Relaxed structures: amorphous SiO2/HfO2 with an oxide layer of 75% Be and 25% Zr

Each slab has the added oxide between SiO2 below and HfO2 above. Learned potentials melted, quenched and relaxed it. DFT then relaxed only its middle, for up to 12 steps.

A slab (Be6Hf24O106Si24Zr2), relaxed in r2SCAN:
162
Lattice="10.5 0 0 0 10.5 0 0 0 28" pbc="T T F"
O 2.688 8.373 5.22
O 8.114 7.74 5.317
O 5.634 8.903 5.26
O 0.233 7.231 5.542
O 8.917 5.226 5.552
O 9.83 2.774 5.765
O 2.514 5.866 5.89
Si 4.132 8.754 5.922
O 1.936 1.716 6.04
O 7.098 3.295 5.969
Si 9.237 6.753 5.98
Si 1.753 7.309 6.067
Si 7.04 8.724 6.064
O 4.581 2.198 6.23
O 4.945 4.82 6.211
Si 8.638 3.799 6.266
O 7.721 10.191 6.283
O 3.812 10.216 6.53
O 10.269 0.332 6.636
Si 0.407 1.832 6.592
Si 5.612 3.394 6.634
Si 3.354 1.25 6.741
Si 3.883 5.871 6.785
O 4.424 7.41 6.81
Si 8.854 0.055 7.396
O 9.16 6.843 7.603
O 6.888 8.104 7.586
O 1.863 7.658 7.687
O 8.757 3.938 7.892
O 0.353 2.418 8.13
O 8.46 1.379 8.246
O 5.71 3.415 8.238
O 3.043 1.366 8.31
O 3.432 5.638 8.34
O 9.001 9.326 8.44
Si 8.254 7.881 8.457
Si 9.342 2.672 8.724
Si 2.546 6.866 8.965
O 1.697 9.86 9.26
Si 3.117 0.215 9.428
O 4.533 9.896 9.412
Si 5.665 3.783 9.845
O 8.308 7.191 9.893
O 1.264 6.532 9.964
O 3.42 7.707 9.972
O 6.769 4.977 10.134
O 5.89 7.497 10.096
O 9.245 2.893 10.29
Si 4.717 8.558 10.363
O 6.12 2.335 10.57
Si 7.035 6.507 10.615
O 4.396 4.234 10.744
Si 1.345 10.127 10.84
O 2.718 0.603 10.989
O 0.059 0.37 11.356
Si 1.16 7.164 11.451
O 1.557 8.729 11.656
Si 9.261 3.19 11.864
O 4.785 8.957 11.876
Si 6.234 2.068 12.149
O 9.13 4.757 12.062
Be 4.325 4.087 12.244
O 7.44 6.627 12.195
O 10.188 7.124 12.157
O 2.167 6.332 12.394
O 7.842 2.477 12.506
Be 0.342 1.189 12.609
O 10.478 2.627 12.676
Si 8.936 6.201 12.708
O 6.386 0.68 13.034
O 5.132 2.935 12.955
Be 4.159 8.77 13.165
Be 7.825 1.176 13.473
O 3.815 4.771 13.617
Si 2.942 6.144 13.789
O 0.827 0.389 13.894
O 3.931 7.435 14.031
O 3.767 10.078 14.015
Be 2.159 10.11 14.166
O 9.149 6.309 14.284
Be 5.418 0.216 14.46
O 8.843 1.016 14.479
O 1.81 5.941 14.939
Hf 0.203 7.459 14.912
O 1.837 8.767 14.876
Si 10.081 0.15 14.985
Zr 4.281 3.113 15.062
O 9.607 9.11 15.085
O 2.676 2.096 15.162
O 5.761 9.414 15.34
O 5.622 1.574 15.368
Zr 3.754 8.776 15.806
O 0.129 0.675 16.428
O 5.665 3.872 16.613
O 3.069 0.006 16.767
O 3.152 3.899 16.808
O 0.315 6.985 16.761
O 0.599 3.723 16.878
O 8.183 3.727 16.916
O 5.698 7.077 16.854
O 8.199 7.131 16.896
O 3.078 7.167 16.924
Hf 6.997 8.801 16.915
O 7.849 0.218 16.962
Hf 1.66 2.008 16.977
Hf 6.942 2.063 17.037
Hf 1.681 5.492 17.178
Hf 6.955 5.473 17.296
O 5.307 9.172 18.003
O 5.371 1.858 18.281
Hf 9.465 0.21 18.383
Hf 4.342 3.728 18.427
Hf 9.622 3.685 18.42
Hf 9.589 7.3 18.439
Hf 4.019 0.145 18.493
Hf 4.311 7.205 18.479
O 0.009 9.059 18.476
O 0.158 1.886 18.586
O 2.854 1.989 18.741
O 5.493 5.387 18.727
O 0.215 5.47 18.669
O 8.093 2.011 18.848
O 7.992 8.882 18.837
O 2.94 5.449 18.861
O 8.161 5.437 18.901
O 3.059 8.902 19.014
O 4.034 0.193 20.548
O 9.283 0.195 20.547
O 4.029 3.703 20.545
O 9.28 3.695 20.547
O 4.035 7.195 20.545
O 9.284 7.198 20.545
O 1.507 0.197 20.743
O 6.758 0.195 20.739
O 1.504 3.696 20.742
O 6.754 3.696 20.741
O 1.51 7.198 20.737
O 6.759 7.198 20.744
Hf 2.62 1.947 21.032
Hf 7.871 1.947 21.031
Hf 2.623 5.447 21.029
Hf 7.871 5.447 21.031
Hf 2.626 8.947 21.031
Hf 7.876 8.947 21.032
Hf 0.038 0.194 22.131
Hf 5.291 0.195 22.129
Hf 0.034 3.695 22.131
Hf 5.284 3.697 22.129
Hf 0.041 7.196 22.127
Hf 5.288 7.196 22.131
O 9.243 1.947 22.504
O 3.994 1.952 22.5
O 3.991 5.449 22.506
O 9.244 5.449 22.502
O 3.999 8.946 22.505
O 9.25 8.948 22.505
O 1.184 1.945 22.558
O 6.434 1.945 22.554
O 1.185 5.447 22.552
O 6.433 5.445 22.555
O 1.191 8.945 22.554
O 6.44 8.948 22.556

A slab (Be6Hf24O106Si24Zr2), relaxed in r2SCAN:
162
Lattice="10.5 0 0 0 10.5 0 0 0 28" pbc="T T F"
O 8.064 9.692 5.171
O 6.904 7.275 5.412
O 8.141 2.042 5.612
O 1.685 6.778 5.682
O 9.667 7.594 5.687
O 1.143 9.414 5.676
O 4.306 6.373 5.809
Si 8.178 8.204 5.876
O 1.596 1.596 5.99
O 2.412 4.269 6.05
Si 8.206 0.493 6.166
Si 0.683 7.931 6.21
Si 2.838 5.842 6.336
O 10.346 3.455 6.365
Si 5.647 7.048 6.465
Si 0.858 0.258 6.558
Si 1.409 3.101 6.623
O 9.749 0.4 6.68
Si 8.802 3.103 6.689
O 8.108 4.556 6.864
O 5.395 8.51 7.194
O 6.993 0.261 7.261
O 7.948 8.412 7.497
O 6.148 6.028 7.613
O 0.767 7.976 7.84
O 2.857 6.079 7.93
Si 6.639 9.309 7.929
O 8.52 2.298 8.086
O 1.36 10.481 8.081
O 1.627 2.932 8.21
Si 7.375 5.182 8.181
Si 0.899 9.18 8.931
O 6.852 3.969 9.115
O 8.299 6.03 9.229
Si 7.676 2.621 9.442
O 3.587 3.914 9.382
Si 2.988 5.42 9.376
Si 2.532 2.692 9.534
O 7.002 9.327 9.518
O 9.881 9.529 9.496
O 3.397 1.375 9.943
O 6.696 1.508 9.87
O 1.502 5.427 10.041
O 1.774 8.866 10.239
O 3.99 6.193 10.32
Si 8.509 9.339 10.36
O 8.699 3.051 10.684
Si 7.858 6.559 10.7
O 6.323 7.001 10.713
O 1.518 2.937 10.785
Be 6.743 0.483 10.975
O 8.727 7.852 11.06
O 4.097 8.536 11.204
Si 1.377 4.456 11.348
Si 4.838 7.11 11.269
Si 4.003 1.081 11.439
O 8.136 10.433 11.441
Si 2.615 9.03 11.587
O 5.388 0.4 11.663
Si 8.936 4.044 11.886
O 8.025 5.403 11.886
O 10.419 4.613 12.02
O 2.849 0.063 12.16
O 3.872 2.419 12.379
O 2.475 4.891 12.382
O 4.899 6.787 12.869
O 1.994 8.447 12.98
O 8.748 3.277 13.391
Be 2.564 4.923 13.84
O 4.849 9.329 13.897
Si 3.99 2.511 13.965
Si 5.439 7.804 14.017
O 7.037 7.745 14.144
O 0.858 2.719 14.196
Be 1.37 7.614 14.225
O 5.525 2.307 14.42
Zr 3.084 9.816 14.481
Si 9.984 3.354 14.578
O 1.979 6.094 14.649
O 3.243 3.78 14.661
O 3.065 1.377 14.763
Hf 8.453 6.53 14.771
O 10.332 7.439 14.775
Hf 7.207 3.072 15.034
O 7.162 4.947 14.985
O 9.991 4.921 15.009
Be 1.98 2.585 15.268
O 4.663 7.351 15.375
O 2.252 8.305 15.434
Be 0.574 6.029 15.477
Be 3.069 6.89 15.579
O 9.149 2.447 15.718
O 8.489 7.032 16.631
O 1.344 2.486 16.735
O 3.783 10.031 16.709
O 6.525 2.843 16.919
O 3.345 6.072 16.915
O 9.013 9.987 16.923
O 0.701 6.457 17.001
O 0.971 9.992 16.966
O 6.239 9.934 17.051
Hf 10.279 1.14 17.215
O 3.951 2.913 17.151
Hf 10.176 8.242 17.201
O 6.011 6.398 17.32
Hf 5.035 8.234 17.305
Hf 4.948 1.144 17.412
Hf 4.794 4.728 17.505
O 8.646 4.72 18.359
O 8.761 1.397 18.518
Hf 2.309 2.925 18.537
Hf 2.057 6.267 18.502
Hf 7.648 6.455 18.501
Zr 2.356 9.862 18.46
Hf 7.66 9.953 18.496
Hf 7.652 3.088 18.636
O 3.49 8.142 18.55
O 3.49 1.071 18.784
O 8.82 8.187 18.765
O 3.487 4.678 18.945
O 0.958 8.174 18.915
O 0.912 1.213 18.955
O 6.22 1.167 18.988
O 1.022 4.548 18.989
O 6.155 4.542 19.035
O 6.276 8.268 18.98
O 2.109 2.912 20.645
O 2.113 6.408 20.645
O 7.364 6.402 20.65
O 2.109 9.905 20.644
O 7.364 2.909 20.653
O 7.358 9.911 20.652
O 4.834 2.908 20.838
O 10.085 2.912 20.849
O 4.837 6.408 20.846
O 10.085 6.412 20.842
O 4.833 9.911 20.847
O 10.079 9.908 20.837
Hf 0.694 1.158 21.125
Hf 5.949 1.16 21.136
Hf 0.7 4.662 21.13
Hf 5.951 4.657 21.133
Hf 0.698 8.162 21.127
Hf 5.947 8.159 21.133
Hf 3.361 2.908 22.229
Hf 8.612 2.909 22.24
Hf 3.361 6.407 22.233
Hf 8.614 6.408 22.235
Hf 3.358 9.908 22.232
Hf 8.612 9.908 22.233
O 2.062 1.158 22.597
O 7.315 1.162 22.612
O 2.063 4.663 22.608
O 7.315 4.658 22.611
O 2.065 8.16 22.602
O 7.318 8.158 22.603
O 4.503 1.163 22.657
O 9.757 1.154 22.653
O 4.505 4.654 22.652
O 9.759 4.663 22.658
O 4.507 8.157 22.657
O 9.76 8.161 22.655

A slab (Be6Hf24O106Si24Zr2), relaxed in r2SCAN:
162
Lattice="10.5 0 0 0 10.5 0 0 0 28" pbc="T T F"
O 3.106 8.949 5.243
O 0.48 10.253 5.272
O 5.95 8.423 5.394
O 4.925 0.256 5.724
O 8.492 9.428 5.831
Si 4.584 9.181 5.921
O 8.967 1.576 5.972
Si 1.683 9.349 5.966
O 7.892 6.78 6.069
Si 9.61 0.079 6.15
Si 7.364 8.308 6.238
O 0.907 7.991 6.36
O 6.48 2.259 6.487
O 8.209 4.13 6.663
O 10.202 5.732 6.782
Si 5.309 1.259 6.928
Si 8.014 2.541 6.895
Si 8.597 5.654 7.013
O 3.987 2.076 7.296
O 2.145 10.183 7.278
Si 0.682 6.831 7.438
O 4.511 8.769 7.515
O 10.131 0.107 7.708
O 2.105 6.207 7.81
O 7.072 8.589 7.822
O 5.833 0.377 8.191
Si 1.116 0.447 8.271
O 1.533 2.036 8.256
O 8.243 2.182 8.466
Si 3.064 2.583 8.494
Si 5.747 9.278 8.46
O 3.358 4.165 8.562
O 8.265 6.064 8.563
O 0.012 7.313 8.842
Si 2.675 5.5 9.129
Si 9.155 6.86 9.654
O 1.212 0.004 9.823
O 3.613 1.85 9.838
Si 7.651 2.073 9.943
O 6.164 2.717 10.021
O 1.446 4.9 10.053
O 3.601 6.365 10.128
O 5.603 9.133 10.059
O 7.581 0.484 10.229
O 8.348 8.023 10.325
Si 4.848 2.171 10.813
O 9.599 5.798 10.825
Si 6.392 10.212 11.009
O 8.545 2.726 11.137
Si 0.481 5.155 11.303
O 2.379 8.726 11.33
Si 1.161 9.822 11.297
Be 8.76 9.017 11.353
O 5.32 0.796 11.574
O 10.193 9.335 11.66
O 4.322 3.328 11.783
Zr 3.49 7.236 11.898
O 7.302 9.475 12.114
O 0.137 3.831 12.186
O 1.307 6.179 12.304
Si 9.382 2.873 12.504
O 1.558 0.339 12.565
O 5.311 7.747 12.743
O 9.83 1.411 13.125
Be 6.658 8.502 13.106
O 4.234 5.521 13.224
Si 4.424 3.896 13.281
Be 5.317 6.553 13.849
Si 0.749 0.579 13.943
O 8.531 3.31 13.857
O 5.843 3.477 13.919
Si 0.956 6.712 13.863
O 2.341 7.693 13.887
O 10.141 7.534 14.08
O 3.265 3.184 14.155
O 7.596 8.45 14.322
O 6.742 6.032 14.407
O 4.667 9.836 14.641
Be 9.245 8.621 14.73
O 10.134 10.108 14.754
O 1.128 5.483 14.858
O 2.179 0.033 15.058
O 7.003 0.676 15.13
Zr 8.805 1.454 15.063
O 0.708 1.807 15.142
Hf 7.12 4.274 15.161
O 4.851 7.247 15.28
Hf 3.24 8.604 15.347
Si 5.604 0.088 15.703
Hf 2.866 2.067 15.68
Be 2.092 5.167 15.928
Hf 7.063 7.458 15.954
O 4.688 1.29 16.358
O 5.334 4.574 16.367
Be 4.528 6.204 16.42
O 8.849 8.53 16.36
O 8.236 2.893 16.453
O 8.211 5.799 16.504
O 2.9 6.364 16.596
O 2.242 3.803 16.675
O 5.934 9.32 16.788
Hf 0.874 0.045 16.86
O 1.92 8.787 16.933
O 9.289 0.599 16.976
O 2.05 1.435 17.531
O 5.503 6.687 17.598
Hf 8.985 9.226 18.213
Hf 8.568 1.97 18.287
Hf 5.415 4.542 18.315
Hf 9.034 6.107 18.29
Hf 2.008 7.074 18.345
O 6.425 2.483 18.37
O 10.399 7.635 18.356
O 10.362 2.744 18.546
O 7.603 7.757 18.524
Hf 1.791 3.265 18.553
Hf 5.482 8.475 18.633
O 4.503 0.092 18.793
Si 5.098 1.6 18.778
O 4.002 2.796 18.752
O 0.559 5.244 18.773
O 0.193 10.239 18.819
O 7.524 0.079 18.899
O 7.355 5.006 18.929
O 3.567 5.25 18.92
O 3.612 8.099 18.87
O 2.029 1.399 20.495
O 5.53 1.398 20.498
O 9.031 1.399 20.498
O 5.531 6.646 20.501
O 2.032 6.651 20.504
O 9.034 6.651 20.501
O 2.034 4.123 20.693
O 5.533 4.12 20.695
O 9.034 4.123 20.698
O 2.034 9.371 20.696
O 5.534 9.37 20.693
O 9.032 9.371 20.695
Hf 0.283 5.238 20.986
Hf 3.784 5.237 20.983
Hf 7.284 5.235 20.983
Hf 0.282 10.486 20.979
Hf 3.784 10.484 20.978
Hf 7.284 10.486 20.981
Hf 2.033 2.648 22.081
Hf 5.532 2.648 22.084
Hf 9.033 2.648 22.084
Hf 2.032 7.9 22.088
Hf 5.533 7.899 22.085
Hf 9.032 7.899 22.085
O 3.783 1.352 22.449
O 0.282 1.353 22.451
O 7.284 1.352 22.455
O 0.286 3.793 22.508
O 3.783 3.794 22.509
O 7.282 3.793 22.51
O 0.282 6.604 22.459
O 3.784 6.603 22.457
O 7.283 6.603 22.454
O 0.282 9.047 22.508
O 3.784 9.045 22.509
O 7.281 9.044 22.509

A slab (Be6Hf24O106Si24Zr2), relaxed in r2SCAN:
162
Lattice="10.5 0 0 0 10.5 0 0 0 28" pbc="T T F"
O 5.563 3.87 5.199
O 8.309 4.967 5.213
O 2.836 3.386 5.433
O 0.028 6.51 5.473
O 0.514 9.245 5.589
O 0.252 3.848 5.697
O 1.137 1.319 5.891
Si 7.028 4.199 5.901
Si 9.777 5.136 5.935
O 6.629 0.207 6.093
O 9.182 0.542 6.112
O 7.637 2.713 6.109
Si 4.324 3.213 6.075
O 4.456 1.588 6.204
Si 1.472 2.885 6.17
Si 0.607 7.782 6.303
O 4.326 9.26 6.253
Si 0.201 0.11 6.424
Si 5.103 0.162 6.645
Si 7.81 1.194 6.609
O 2.194 7.564 6.621
O 6.644 5.121 7.196
Si 3.623 8.075 7.192
O 4.559 6.758 7.405
O 4.365 4.037 7.498
O 9.522 5.233 7.522
O 10.154 7.907 7.626
O 1.792 2.909 7.761
Si 5.218 5.362 7.964
O 0.399 10.289 8.045
O 7.838 1.337 8.211
O 5.194 0.178 8.253
O 3.38 8.829 8.617
Si 10.381 8.952 8.858
Si 9.323 4.578 9
O 1.81 5.573 8.986
Si 1.739 3.908 9.055
O 8.015 3.665 9.207
Si 4.149 10.079 9.335
Si 7.398 2.198 9.547
O 0.155 3.763 9.518
O 5.26 5.449 9.558
O 1.026 8.143 9.738
O 3.394 0.929 9.819
O 5.764 2.337 9.808
O 9.136 9.304 9.8
O 3.067 3.458 9.869
O 9.062 5.882 9.948
Si 1.76 6.74 10.148
Si 4.157 2.292 10.309
O 4.803 9.484 10.635
O 3.253 6.828 10.726
O 8.242 1.645 10.851
Si 4.699 6.087 10.958
Si 8.667 9.133 11.337
O 0.746 6.226 11.376
Si 9.582 6.233 11.409
O 5.786 7.192 11.404
O 7.134 9.396 11.527
Si 5.665 8.768 11.783
O 4.161 2.424 11.911
O 9.112 7.695 11.884
O 4.645 4.96 12.088
O 9.392 10.222 12.342
Si 8.808 1.346 12.358
O 2.154 4.144 12.52
O 9.339 5.222 12.624
Si 3.711 3.777 12.723
O 10.209 2.064 12.795
O 5.103 9.054 13.217
O 1.169 9.314 13.402
O 7.685 1.407 13.455
Hf 0.991 5.443 13.479
Be 10.243 9.628 13.701
O 2.215 6.79 13.832
O 2.085 1.403 14.035
Be 8.643 5.663 14.009
Be 2.101 10.354 13.996
Si 0.671 2.229 14.112
O 3.987 3.581 14.291
Be 4.474 9.855 14.29
Be 1.958 8.207 14.355
O 7.294 5.256 14.532
O 0.627 3.773 14.647
O 4.934 0.802 14.654
O 9.789 6.421 14.733
O 3.084 9.422 14.839
Hf 6.924 0.517 15.122
O 9.771 9.597 15.14
O 7.147 9.091 15.27
O 0.038 1.673 15.49
Zr 3.863 2.205 15.713
O 1.342 8.003 15.904
Zr 9.927 7.753 16.249
Hf 6.83 4.862 16.31
O 8.17 1.416 16.355
O 5.47 3.187 16.644
Hf 0.181 3.438 16.806
O 1.242 5.072 16.832
Hf 9.718 0.369 16.869
O 2.198 2.612 16.897
O 8.728 4.319 16.934
O 6.112 0.182 16.992
O 3.487 0.449 16.958
O 4.808 8.281 17.033
Hf 2.768 8.997 16.98
O 7.599 6.672 17.208
Hf 6.841 8.709 17.209
O 5.061 5.594 17.286
Be 4.326 6.9 17.527
O 8.86 9.135 17.487
O 1.116 10.087 17.59
O 2.879 7.196 18.043
O 0.079 1.838 18.14
O 10.21 6.903 18.181
Hf 2.038 1.196 18.42
Hf 4.912 3.942 18.532
Hf 4.981 0.242 18.594
Hf 8.703 5.546 18.627
Hf 1.531 5.84 18.579
O 4.076 2.062 18.778
O 6.856 4.423 19.008
O 10.357 4.449 19.048
O 3.117 4.565 19.094
O 6.515 9.435 19.107
O 3.251 9.805 19.061
O 1.525 0.462 20.711
O 5.03 0.459 20.71
O 8.528 0.463 20.712
O 1.534 5.712 20.724
O 5.033 5.711 20.724
O 8.535 5.716 20.731
O 1.529 3.185 20.916
O 5.032 3.184 20.913
O 8.531 3.188 20.919
O 1.533 8.432 20.908
O 5.031 8.43 20.909
O 8.532 8.435 20.917
Hf 3.281 4.3 21.205
Hf 6.781 4.302 21.21
Hf 10.282 4.303 21.212
Hf 3.282 9.548 21.191
Hf 6.78 9.548 21.195
Hf 10.283 9.55 21.193
Hf 1.528 1.71 22.299
Hf 5.029 1.71 22.298
Hf 8.528 1.71 22.3
Hf 1.535 6.965 22.306
Hf 5.032 6.964 22.307
Hf 8.534 6.967 22.313
O 3.28 0.417 22.662
O 6.778 0.415 22.667
O 10.277 0.415 22.668
O 3.279 2.858 22.728
O 6.778 2.857 22.732
O 10.279 2.857 22.734
O 3.285 5.669 22.679
O 6.782 5.669 22.685
O 10.289 5.669 22.688
O 3.283 8.114 22.727
O 6.78 8.112 22.728
O 10.286 8.113 22.727

A slab (Be6Hf24O106Si24Zr2), relaxed in r2SCAN:
162
Lattice="10.5 0 0 0 10.5 0 0 0 28" pbc="T T F"
O 8.124 0.929 5.335
O 9.106 3.44 5.536
O 7.974 6.078 5.479
O 5.513 0.102 5.648
O 0.269 1.223 5.607
O 7.489 8.835 5.552
Si 9.298 1.867 5.973
Si 7.098 10.354 5.997
O 2.879 0.58 6.147
O 4.642 2.486 6.24
Si 7.268 7.373 6.233
Si 8.251 4.642 6.258
O 5.643 7.14 6.272
O 1.047 9.253 6.412
Si 1.318 0.357 6.528
Si 4.408 0.924 6.532
O 6.774 4.021 6.457
O 4.247 4.987 6.495
O 2.831 7.26 6.591
Si 5.257 3.793 6.926
Si 4.265 6.544 6.915
Si 1.547 7.996 7.318
O 7.22 0.104 7.609
O 9.171 1.807 7.593
O 9.016 5.047 7.647
O 0.276 7.023 7.601
O 8.074 7.434 7.666
O 4.71 0.629 8.122
O 1.049 0.831 8.065
Si 9.333 6.546 8.221
O 5.75 8.758 8.425
O 5.366 3.629 8.539
O 4.401 6.579 8.537
Si 10.263 1.562 8.746
O 2.059 8.61 8.726
Si 6.03 10.327 8.662
O 2.837 3.448 9.099
O 0.437 2.795 9.54
Si 5.171 7.63 9.476
Si 4.33 3.718 9.746
O 9.418 6.552 9.8
O 9.449 0.866 9.972
O 5.745 0.27 10.204
Si 1.911 2.701 10.179
Si 2.45 8.114 10.273
O 2.718 1.28 10.357
O 6.174 6.78 10.435
O 4.059 8.335 10.42
O 2.12 6.536 10.617
O 4.181 5.019 10.728
Si 4.366 1.071 10.838
O 4.848 2.612 10.804
O 8.597 8.708 11.072
Si 9.184 7.19 11.251
Si 9.209 1.553 11.448
O 1.928 3.806 11.406
O 8.512 2.978 11.519
Si 2.72 5.254 11.452
O 1.865 8.965 11.558
Si 6.481 6.092 11.885
O 8.046 6.404 12.066
O 4.085 0.456 12.248
O 8.185 0.536 12.215
O 0.183 1.569 12.195
O 10.461 7.123 12.164
Si 7.905 9.47 12.312
O 6.306 9.183 12.444
O 6.526 4.599 12.546
Be 2.921 10.009 12.523
Be 7.75 3.572 12.649
Be 0.996 8.1 12.588
O 2.896 5.439 13.048
O 5.582 6.788 13.092
Si 5.267 8.392 13.408
O 3.723 8.836 13.399
O 1.82 0.202 13.68
Si 0.704 1.426 13.732
O 8.504 8.998 13.77
O 0.988 8.125 14.143
O 8.009 3.48 14.222
O 1.496 2.726 14.374
Hf 3.059 4.026 14.442
O 9.846 1.326 14.65
O 5.042 3.89 14.796
Hf 6.828 5.069 14.762
O 8.466 6.162 14.929
O 5.822 8.54 14.937
O 6.095 0.877 14.967
Zr 2.414 9.258 15.129
Hf 9.961 7.396 15.219
Zr 7.437 9.868 15.286
O 3.251 7.424 15.645
Hf 8.955 2.608 15.933
O 2.426 4.846 16.046
Hf 5.434 2.302 16.107
O 3.422 2.356 16.195
O 9.149 8.822 16.26
O 1.095 10.004 16.36
O 10.23 4.133 16.493
O 6.115 6.212 16.533
O 3.895 9.75 16.525
O 7.074 3.737 16.552
Be 2.477 6.383 16.594
O 0.695 6.721 16.745
O 7.841 0.998 16.794
Hf 4.849 7.87 16.831
Hf 1.566 2.999 17.021
O 6.884 8.914 17.101
O 10.332 1.812 17.261
Be 8.425 8.304 17.589
O 3.586 6.606 17.869
O 5.324 1.359 17.969
O 8.568 6.737 17.991
Hf 0.271 0.023 18.061
Hf 7.039 5.216 18.099
Hf 10.3 5.425 18.101
Hf 3.49 0.228 18.237
Hf 6.858 0.04 18.301
O 1.967 1.494 18.339
O 1.523 4.284 18.577
O 8.72 4.211 18.698
O 5.205 4.561 18.715
O 5.141 9.323 18.738
O 8.824 9.546 18.671
Be 3.956 5.505 18.823
O 1.886 9.456 18.755
O 0.015 0.163 20.339
O 3.515 0.17 20.336
O 7.015 0.17 20.338
O 0.019 5.413 20.343
O 3.516 5.421 20.34
O 7.015 5.423 20.343
O 0.018 2.887 20.533
O 3.516 2.895 20.536
O 7.019 2.897 20.531
O 0.016 8.137 20.524
O 3.517 8.144 20.538
O 7.015 8.144 20.536
Hf 1.766 4.009 20.826
Hf 5.267 4.013 20.821
Hf 8.77 4.011 20.825
Hf 1.765 9.257 20.817
Hf 5.266 9.261 20.823
Hf 8.767 9.259 20.819
Hf 0.015 1.42 21.924
Hf 3.515 1.422 21.922
Hf 7.016 1.426 21.92
Hf 0.016 6.674 21.922
Hf 3.515 6.672 21.927
Hf 7.016 6.676 21.927
O 1.765 0.127 22.289
O 5.263 0.132 22.292
O 8.765 0.13 22.291
O 5.268 2.573 22.346
O 1.769 5.38 22.297
O 5.264 5.382 22.295
O 8.766 5.382 22.296
O 1.761 7.822 22.349
O 8.77 7.824 22.347
O 1.764 2.569 22.354
O 8.766 2.572 22.351
O 5.266 7.824 22.355

A slab (Be6Hf24O106Si24Zr2), relaxed in r2SCAN:
162
Lattice="10.5 0 0 0 10.5 0 0 0 28" pbc="T T F"
O 7.371 4.934 5.38
O 4.651 5.591 5.352
O 1.428 1.684 5.627
O 9.384 2.866 5.622
O 2.756 3.813 5.588
O 6.246 7.569 5.567
O 9.777 0.232 5.892
Si 6.162 5.963 5.869
O 4.251 1.66 6.054
Si 10.389 1.69 6.196
O 6.855 2.518 6.232
Si 8.045 3.649 6.208
Si 3.29 5.213 6.171
O 2.093 6.323 6.183
O 6.211 10.37 6.193
Si 2.782 2.344 6.276
O 8.3 8.687 6.34
O 0.492 8.458 6.53
Si 6.706 8.83 6.513
Si 5.757 1.38 6.667
Si 9.676 9.382 6.775
Si 1.117 7.121 7.222
O 6.214 5.723 7.475
O 8.59 4.231 7.648
O 3.717 4.89 7.701
O 10.267 6.33 7.707
O 10.495 1.789 7.827
O 2.528 2.356 7.895
O 6.161 8.542 8.01
O 5.701 1.542 8.28
O 9.468 9.701 8.346
O 0.676 4.146 8.512
Si 9.78 4.975 8.474
Si 5.046 5.304 8.506
O 2.06 7.514 8.493
Si 1.121 2.605 8.669
O 5.334 3.963 9.369
Si 6.274 7.767 9.418
O 5.05 6.629 9.467
Si 10.394 0.071 9.563
Si 5.989 2.501 9.57
O 7.669 7.089 9.66
O 1.113 9.55 9.681
O 0.812 1.556 9.897
O 7.545 2.833 9.93
Si 2.115 8.334 9.86
O 9.145 5.02 10.005
O 3.521 9.036 10.169
Be 8.698 6.553 10.555
O 6.034 8.941 10.557
O 5.378 1.708 10.844
O 9.497 10.456 10.91
Si 8.325 3.825 10.959
O 1.742 7.286 11.048
Si 4.622 8.973 11.328
O 9.637 7.137 11.529
O 9.476 2.945 11.619
O 7.478 4.646 12.022
Si 0.539 7.574 12.098
O 4.57 7.737 12.32
Si 5.387 1.162 12.351
O 4.321 10.309 12.357
O 0.652 9.122 12.548
Si 10.067 10.342 12.457
O 0.494 1.141 12.763
O 1.173 3.711 12.806
Si 10.455 2.654 12.877
O 6.698 0.648 13.028
O 4.724 2.291 13.3
Be 7.034 4.85 13.491
O 0.923 6.712 13.48
O 8.947 10.123 13.55
Be 7.459 10.028 13.712
Be 3.455 10.035 13.761
O 3.521 5.756 13.976
O 6.647 6.278 14.028
Hf 1.819 4.871 14.225
Zr 4.779 7.172 14.186
O 9.061 7.515 14.189
O 9.642 2.769 14.275
Be 7.564 7.505 14.274
O 3.32 8.728 14.535
O 6.992 3.711 14.579
O 6.738 8.84 14.555
O 3.225 0.689 14.712
Si 3.973 2.097 14.703
Be 8.206 2.779 14.749
Si 10.292 6.741 14.733
O 2.97 3.337 14.875
O 10.247 5.146 14.997
O 0.567 7.473 15.996
O 4.782 2.332 16.154
O 8.296 2.5 16.328
O 4.949 7.646 16.293
O 1.722 5.122 16.366
Hf 3.138 9.184 16.51
O 4.806 4.928 16.597
O 8.27 7.771 16.595
O 1.262 10.096 16.599
O 4.891 10.196 16.583
O 8.278 10.294 16.554
O 1.276 2.624 16.655
Hf 10.015 3.723 16.689
Hf 6.569 3.835 16.659
O 8.248 4.988 16.702
Hf 6.588 8.983 16.749
Zr 9.921 9.05 16.878
Hf 3.099 3.733 16.956
O 2.908 7.602 17.786
Hf 1.28 1.133 18.026
Hf 4.831 1.093 18.044
Hf 8.253 1.197 18.014
Hf 1.264 6.413 17.97
Hf 4.796 6.417 17.994
O 6.487 2.357 18.101
Hf 8.245 6.432 18.078
O 9.951 2.302 18.234
O 3.148 2.278 18.316
O 10.2 5.002 18.339
O 6.475 7.595 18.295
O 10.101 7.607 18.349
O 3.076 10.301 18.423
O 3.028 5.117 18.532
O 6.5 5.085 18.476
O 6.57 10.31 18.489
O 10.029 10.322 18.499
O 1.307 0.953 20.148
O 4.801 0.952 20.142
O 8.31 0.955 20.14
O 1.307 6.202 20.145
O 4.804 6.203 20.145
O 8.308 6.205 20.142
O 1.305 3.68 20.338
O 4.802 3.681 20.334
O 8.304 3.683 20.335
O 1.307 8.928 20.336
O 4.803 8.931 20.34
O 8.307 8.935 20.336
Hf 3.053 4.8 20.63
Hf 6.553 4.8 20.628
Hf 10.054 4.799 20.628
Hf 3.054 10.049 20.634
Hf 6.555 10.048 20.627
Hf 10.058 10.051 20.629
Hf 1.304 2.215 21.73
Hf 4.803 2.214 21.723
Hf 8.304 2.213 21.723
Hf 1.305 7.464 21.728
Hf 4.804 7.463 21.728
Hf 8.306 7.466 21.724
O 3.056 0.926 22.102
O 6.556 0.925 22.093
O 10.055 0.925 22.1
O 6.552 3.364 22.149
O 3.054 6.175 22.1
O 6.556 6.175 22.096
O 10.055 6.176 22.096
O 3.054 3.367 22.156
O 10.052 3.366 22.154
O 3.053 8.616 22.16
O 6.555 8.616 22.153
O 10.055 8.618 22.154
